Relaxed structures: Pm-3m HoMg(110) on P3221 SiO2(10-10)

4 cells of HoMg(110) on 3 of SiO2(10-10), with [1-10] along [0001]; the film is strained by +1.1% and −2.9% in the plane and +1.2% along its normal. The learned potential PET-MAD placed the film on the substrate, for up to three pairs of terminations. DFT then relaxed up to 6 Å on each side of the interface, with the rest of the substrate held and the rest of the film rigid, and the same atoms of each slab alone.

The interface (20 Ho, 20 Mg, 90 O and 45 Si atoms), relaxed in r2SCAN+rVV10:
175
Lattice="0 5.3827 0 -14.622 0 0 0 0 48" pbc="T T F"
O -10.149 4.505 7.183
O -5.275 4.505 7.183
O -0.401 4.505 7.183
Si -9.779 3.753 8.434
Si -4.905 3.753 8.434
Si -0.031 3.753 8.434
O -10.487 2.419 8.976
O -5.613 2.419 8.976
O -0.739 2.419 8.976
O -13.547 4.196 9.53
O -8.673 4.196 9.53
O -3.799 4.196 9.53
O -12.494 1.178 10.12
O -7.62 1.178 10.12
O -2.746 1.178 10.12
Si -11.027 1.794 10.366
Si -6.153 1.794 10.366
Si -1.279 1.794 10.366
Si -13.462 5.38 10.642
Si -8.588 5.38 10.642
Si -3.714 5.38 10.642
O -10.067 0.599 10.872
O -5.193 0.599 10.872
O -0.319 0.599 10.872
O -11.06 2.972 11.468
O -6.186 2.972 11.468
O -1.312 2.972 11.468
O -12.926 4.76 12.025
O -8.052 4.76 12.025
O -3.178 4.76 12.025
Si -12.003 3.579 12.628
Si -7.129 3.579 12.628
Si -2.255 3.579 12.628
O -12.946 2.396 13.192
O -8.072 2.396 13.192
O -3.198 2.396 13.192
O -11.078 4.193 13.793
O -6.204 4.193 13.793
O -1.33 4.193 13.793
O -10.093 1.19 14.361
O -5.219 1.19 14.361
O -0.345 1.19 14.361
Si -13.49 1.794 14.587
Si -8.616 1.794 14.587
Si -3.742 1.794 14.587
Si -11.053 0 14.887
Si -6.179 0 14.887
Si -1.305 0 14.887
O -12.53 0.604 15.113
O -7.656 0.604 15.113
O -2.782 0.604 15.113
O -13.515 2.984 15.681
O -8.641 2.984 15.681
O -3.767 2.984 15.681
O -10.51 4.779 16.279
O -5.636 4.779 16.279
O -0.762 4.779 16.279
Si -14.449 3.588 16.848
Si -9.575 3.588 16.848
Si -4.701 3.588 16.848
O -10.51 2.398 17.416
O -5.636 2.398 17.416
O -0.762 2.398 17.416
O -13.515 4.193 18.014
O -8.641 4.193 18.014
O -3.767 4.193 18.014
O -12.53 1.19 18.582
O -7.656 1.19 18.582
O -2.782 1.19 18.582
Si -11.053 1.794 18.808
Si -6.179 1.794 18.808
Si -1.305 1.794 18.808
Si -13.49 0 19.108
Si -8.616 0 19.108
Si -3.742 0 19.108
O -10.093 0.604 19.334
O -5.219 0.604 19.334
O -0.345 0.604 19.334
O -11.078 2.984 19.902
O -6.204 2.984 19.902
O -1.33 2.984 19.902
O -12.947 4.779 20.5
O -8.073 4.779 20.5
O -3.199 4.779 20.5
Si -12.012 3.588 21.069
Si -7.138 3.588 21.069
Si -2.264 3.588 21.069
O -12.947 2.398 21.637
O -8.073 2.398 21.637
O -3.199 2.398 21.637
O -11.078 4.193 22.235
O -6.204 4.193 22.235
O -1.33 4.193 22.235
O -10.093 1.19 22.803
O -5.219 1.19 22.803
O -0.345 1.19 22.803
Si -13.49 1.794 23.029
Si -8.616 1.794 23.029
Si -3.742 1.794 23.029
Si -11.057 0.011 23.312
Si -1.302 0.007 23.32
Si -6.16 5.37 23.344
O -12.536 0.595 23.527
O -2.783 0.594 23.53
O -7.64 0.61 23.568
O -3.827 2.933 24.145
O -8.63 2.989 24.147
O -13.581 2.942 24.162
O -5.596 4.736 24.726
O -0.717 4.842 24.719
O -10.463 4.873 24.703
Si -4.742 3.497 25.341
Si -14.499 3.599 25.313
Si -9.488 3.74 25.298
O -10.486 2.649 25.935
O -0.967 2.58 25.933
O -5.789 2.41 25.976
O -8.566 4.457 26.421
O -12.532 1.093 26.505
O -3.664 3.802 26.512
O -13.536 4.085 26.507
O -2.802 0.871 26.587
Si -1.519 1.673 27.127
Si -11.251 1.88 27.092
Si -5.995 1.57 27.334
O -5.232 0.147 27.358
Si -13.345 0.016 27.466
Si -3.605 5.109 27.499
O -0.266 0.703 27.613
O -7.581 1.25 27.638
O -10.192 0.774 27.737
Si -8.712 5.35 27.807
O -11.649 2.692 28.435
O -1.853 2.301 28.613
O -5.492 2.278 28.734
Mg -12.629 3.96 29.719
Mg -1.911 3.998 29.752
Ho -0.035 1.261 29.864
Ho -10.873 1.318 29.996
Ho -3.618 1.379 29.972
Mg -5.482 3.952 29.951
Ho -7.21 1.33 30.087
Mg -8.911 4.061 30.147
Ho -14.57 3.991 32.415
Mg -12.761 1.296 32.603
Mg -1.766 1.324 32.621
Ho -10.921 3.998 32.643
Ho -3.568 3.996 32.587
Mg -9.05 1.262 32.671
Mg -5.37 1.344 32.676
Ho -7.159 3.994 32.696
Ho -14.544 1.344 35.302
Ho -10.889 1.344 35.302
Ho -7.233 1.344 35.302
Ho -3.578 1.344 35.302
Mg -12.717 4.036 35.302
Mg -9.061 4.036 35.302
Mg -5.406 4.036 35.302
Mg -1.75 4.036 35.302
Mg -12.717 1.348 37.963
Mg -9.061 1.348 37.963
Mg -5.406 1.348 37.963
Mg -1.75 1.348 37.963
Ho -14.55 4.037 38.071
Ho -10.895 4.037 38.071
Ho -7.239 4.037 38.071
Ho -3.584 4.037 38.071
Ho -14.544 1.335 40.608
Ho -10.889 1.335 40.608
Ho -7.233 1.335 40.608
Ho -3.578 1.335 40.608
Mg -12.718 4.027 40.804
Mg -9.063 4.027 40.804
Mg -5.407 4.027 40.804
Mg -1.752 4.027 40.804

The strained slab of Pm-3m HoMg(110) alone (20 Ho and 20 Mg atoms), relaxed in r2SCAN+rVV10:
40
Lattice="0 5.3827 0 -14.622 0 0 0 0 25.6" pbc="T T F"
Mg -12.764 4.027 7.26
Mg -9.108 4.027 7.26
Mg -5.453 4.027 7.26
Mg -1.797 4.027 7.26
Ho -14.591 1.335 7.647
Ho -10.936 1.335 7.647
Ho -7.28 1.335 7.647
Ho -3.625 1.335 7.647
Ho -14.592 4.029 10.01
Ho -10.936 4.029 10.01
Ho -7.281 4.029 10.01
Ho -3.625 4.029 10.01
Mg -12.764 1.338 10.218
Mg -9.108 1.338 10.218
Mg -5.453 1.338 10.218
Mg -1.797 1.338 10.218
Ho -14.591 1.337 12.803
Ho -10.936 1.337 12.803
Ho -7.28 1.337 12.803
Ho -3.625 1.337 12.803
Mg -12.764 4.028 12.803
Mg -9.108 4.028 12.803
Mg -5.453 4.028 12.803
Mg -1.797 4.028 12.803
Mg -12.764 1.341 15.464
Mg -9.108 1.341 15.464
Mg -5.453 1.341 15.464
Mg -1.797 1.341 15.464
Ho -14.597 4.029 15.572
Ho -10.941 4.029 15.572
Ho -7.286 4.029 15.572
Ho -3.631 4.029 15.572
Ho -14.591 1.327 18.109
Ho -10.936 1.327 18.109
Ho -7.28 1.327 18.109
Ho -3.625 1.327 18.109
Mg -12.765 4.02 18.305
Mg -9.11 4.02 18.305
Mg -5.454 4.02 18.305
Mg -1.799 4.02 18.305

The interface (20 Ho, 20 Mg, 90 O and 45 Si atoms), relaxed in r2SCAN+rVV10:
175
Lattice="0 5.3827 0 -14.622 0 0 0 0 46.08" pbc="T T F"
O -13.638 3.945 6.62
O -8.764 3.945 6.62
O -3.89 3.945 6.62
O -11.87 0.761 6.858
O -6.996 0.761 6.858
O -2.122 0.761 6.858
Si -13.154 5.165 7.409
Si -8.28 5.165 7.409
Si -3.406 5.165 7.409
Si -10.784 1.584 7.627
Si -5.91 1.584 7.627
Si -1.036 1.584 7.627
O -14.216 1.032 7.715
O -9.342 1.032 7.715
O -4.468 1.032 7.715
O -11.064 2.802 8.571
O -6.19 2.802 8.571
O -1.316 2.802 8.571
O -12.652 4.863 8.973
O -7.778 4.863 8.973
O -2.904 4.863 8.973
Si -11.986 3.586 9.669
Si -7.112 3.586 9.669
Si -2.238 3.586 9.669
O -12.996 2.469 10.244
O -8.122 2.469 10.244
O -3.248 2.469 10.244
O -11.05 4.16 10.855
O -6.176 4.16 10.855
O -1.302 4.16 10.855
O -10.09 1.18 11.378
O -5.216 1.18 11.378
O -0.342 1.18 11.378
Si -13.493 1.802 11.623
Si -8.619 1.802 11.623
Si -3.745 1.802 11.623
Si -11.053 0 11.924
Si -6.179 0 11.924
Si -1.305 0 11.924
O -12.53 0.604 12.15
O -7.656 0.604 12.15
O -2.782 0.604 12.15
O -13.515 2.984 12.718
O -8.641 2.984 12.718
O -3.767 2.984 12.718
O -10.51 4.779 13.316
O -5.636 4.779 13.316
O -0.762 4.779 13.316
Si -14.449 3.588 13.884
Si -9.575 3.588 13.884
Si -4.701 3.588 13.884
O -10.51 2.398 14.453
O -5.636 2.398 14.453
O -0.762 2.398 14.453
O -13.515 4.193 15.051
O -8.641 4.193 15.051
O -3.767 4.193 15.051
O -12.53 1.19 15.619
O -7.656 1.19 15.619
O -2.782 1.19 15.619
Si -11.053 1.794 15.845
Si -6.179 1.794 15.845
Si -1.305 1.794 15.845
Si -13.49 0 16.145
Si -8.616 0 16.145
Si -3.742 0 16.145
O -10.093 0.604 16.371
O -5.219 0.604 16.371
O -0.345 0.604 16.371
O -11.078 2.984 16.939
O -6.204 2.984 16.939
O -1.33 2.984 16.939
O -12.947 4.779 17.537
O -8.073 4.779 17.537
O -3.199 4.779 17.537
Si -12.012 3.588 18.105
Si -7.138 3.588 18.105
Si -2.264 3.588 18.105
O -12.947 2.398 18.674
O -8.073 2.398 18.674
O -3.199 2.398 18.674
O -11.078 4.193 19.272
O -6.204 4.193 19.272
O -1.33 4.193 19.272
O -10.093 1.19 19.84
O -5.219 1.19 19.84
O -0.345 1.19 19.84
Si -13.49 1.794 20.066
Si -8.616 1.794 20.066
Si -3.742 1.794 20.066
Si -11.053 0 20.366
Si -6.179 0 20.366
Si -1.305 0 20.366
O -12.53 0.604 20.592
O -7.656 0.604 20.592
O -2.782 0.604 20.592
O -13.515 2.984 21.16
O -8.641 2.984 21.16
O -3.767 2.984 21.16
O -5.688 4.719 21.755
O -10.534 4.766 21.758
O -0.768 4.764 21.758
Si -14.484 3.55 22.327
Si -4.752 3.529 22.314
Si -9.624 3.551 22.299
O -5.589 2.213 22.785
O -10.536 2.314 22.788
O -0.806 2.323 22.814
O -8.747 4.127 23.516
O -13.646 4.103 23.593
O -3.953 4.153 23.572
O -12.486 1.032 23.928
O -2.733 1.012 24.034
O -7.553 1.006 24.087
Si -11.092 1.784 24.208
Si -6.18 1.821 24.237
Si -1.328 1.782 24.244
Si -8.647 5.309 24.595
Si -3.766 5.333 24.649
Si -13.498 5.358 24.605
O -10.029 0.727 24.861
O -0.302 0.695 24.876
O -5.131 0.81 25.046
O -6.311 3.229 25.002
O -11.273 3.042 25.185
O -1.516 3.048 25.219
O -8.248 4.658 26.041
O -3.354 4.715 26.11
O -12.899 4.883 26.051
Si -6.829 3.726 26.504
Si -12.006 3.488 26.607
Si -2.189 3.504 26.663
O -13.226 2.41 26.942
O -7.207 2.174 27.138
O -3.052 2.148 27.178
Ho -5.222 0.595 27.616
Ho -8.713 0.739 27.996
Ho -12.603 0.698 28.114
Ho -1.819 0.581 28.314
Mg -14.431 3.309 28.438
Mg -10.573 3.41 28.798
Mg -3.765 3.174 28.895
Mg -6.933 3.282 29.014
Mg -10.733 0.487 30.922
Mg -7.013 0.487 30.877
Mg -14.404 0.468 30.952
Mg -3.546 0.462 30.952
Ho -1.591 3.118 31.305
Ho -12.619 3.173 31.322
Ho -8.922 3.169 31.36
Ho -5.236 3.123 31.469
Ho -12.579 0.469 33.894
Ho -8.924 0.469 33.894
Ho -5.268 0.469 33.894
Ho -1.613 0.469 33.894
Mg -14.407 3.16 33.894
Mg -10.752 3.16 33.894
Mg -7.096 3.16 33.894
Mg -3.44 3.16 33.894
Mg -14.407 0.473 36.555
Mg -10.752 0.473 36.555
Mg -7.096 0.473 36.555
Mg -3.441 0.473 36.555
Ho -12.585 3.161 36.663
Ho -8.93 3.161 36.663
Ho -5.274 3.161 36.663
Ho -1.619 3.161 36.663
Ho -12.579 0.459 39.2
Ho -8.924 0.459 39.2
Ho -5.268 0.459 39.2
Ho -1.613 0.459 39.2
Mg -14.409 3.152 39.396
Mg -10.753 3.152 39.396
Mg -7.098 3.152 39.396
Mg -3.442 3.152 39.396
